Relaxed structures from a DFT study of the reaction Ni(CH2CHCH)* → Ni* + CH2CHCH* on Al/Ni-terminated NiAl(110) precovered with 6.4 Al(CH3) per nm²

They can include metastable forms and reference structures, such as a clean host or a free molecule. Learned potentials proposed many of the starting structures, and made any amorphous part.

A slab (Al38C6H18Ni32), relaxed in rev-vdW-DF2 with the first 32 atoms held:
94
Lattice="9.9787 0 0 -3.3262 9.408 0 0 0 25" pbc="T T F"
Ni 0 0 6
Al 2.495 0 6
Ni 4.989 0 6
Al 7.484 0 6
Al -0.832 2.352 6
Ni 1.663 2.352 6
Al 4.158 2.352 6
Ni 6.652 2.352 6
Ni -1.663 4.704 6
Al 0.832 4.704 6
Ni 3.326 4.704 6
Al 5.821 4.704 6
Al -2.495 7.056 6
Ni 0 7.056 6
Al 2.495 7.056 6
Ni 4.989 7.056 6
Al 0.832 1.176 8.037
Ni 3.326 1.176 8.037
Al 5.821 1.176 8.037
Ni 8.316 1.176 8.037
Ni 0 3.528 8.037
Al 2.495 3.528 8.037
Ni 4.989 3.528 8.037
Al 7.484 3.528 8.037
Al -0.832 5.88 8.037
Ni 1.663 5.88 8.037
Al 4.158 5.88 8.037
Ni 6.653 5.88 8.037
Ni -1.663 8.232 8.037
Al 0.832 8.232 8.037
Ni 3.326 8.232 8.037
Al 5.821 8.232 8.037
Al 9.146 2.35 10.018
Ni 1.663 2.352 10.038
Al 4.159 2.354 10.017
Ni 6.652 2.352 10.044
Ni -1.655 4.717 10.074
Al 0.856 4.725 10.062
Ni 3.336 4.722 10.074
Al 5.845 4.726 10.065
Al -2.495 7.055 10.109
Ni 0 7.056 10.075
Al 2.495 7.057 10.108
Ni 4.989 7.056 10.085
Al -0.855 9.388 10.061
Ni 1.655 9.395 10.073
Al 4.135 9.387 10.065
Ni 6.643 9.391 10.075
Ni 3.314 1.192 11.975
Ni 8.302 1.19 11.982
Ni 0.011 3.512 11.973
Ni 5.003 3.515 11.979
Al 0.774 1.225 12.13
Al 5.764 1.225 12.138
Al 2.552 3.478 12.126
Al 7.541 3.479 12.138
Al -0.839 5.888 12.097
Al 4.141 5.895 12.108
Al 0.84 8.223 12.093
Al 5.838 8.218 12.106
Ni 1.65 5.791 12.245
Ni -1.65 8.32 12.242
Ni 3.341 8.318 12.249
Ni 6.638 5.793 12.251
Al 2.645 0.206 13.986
Al 7.644 0.192 13.992
Al 0.69 4.488 13.986
Al 5.662 4.509 13.991
Al -2.462 7.038 14.069
Al 2.456 7.078 14.068
C 7.886 0.531 15.916
C 2.833 0.594 15.906
C 0.518 4.066 15.9
C 5.407 4.144 15.909
H 3.379 1.54 16.043
H 0.108 3.051 16.017
H 4.579 3.43 16.046
C -2.34 7.018 16.046
C 2.349 7.124 16.046
H 8.718 1.235 16.075
H 6.978 0.983 16.35
H 6.313 3.694 16.346
H 1.849 0.694 16.391
H 1.494 4.102 16.411
H -0.159 4.763 16.419
H 1.393 6.713 16.404
H -1.309 7.225 16.373
H 2.447 8.147 16.435
H 0.062 9.212 16.434
H 5.172 5.052 16.485
H 7.333 6.053 16.473
H 3.153 6.517 16.495
H 6.998 7.8 16.486
H 4.776 9.018 16.48
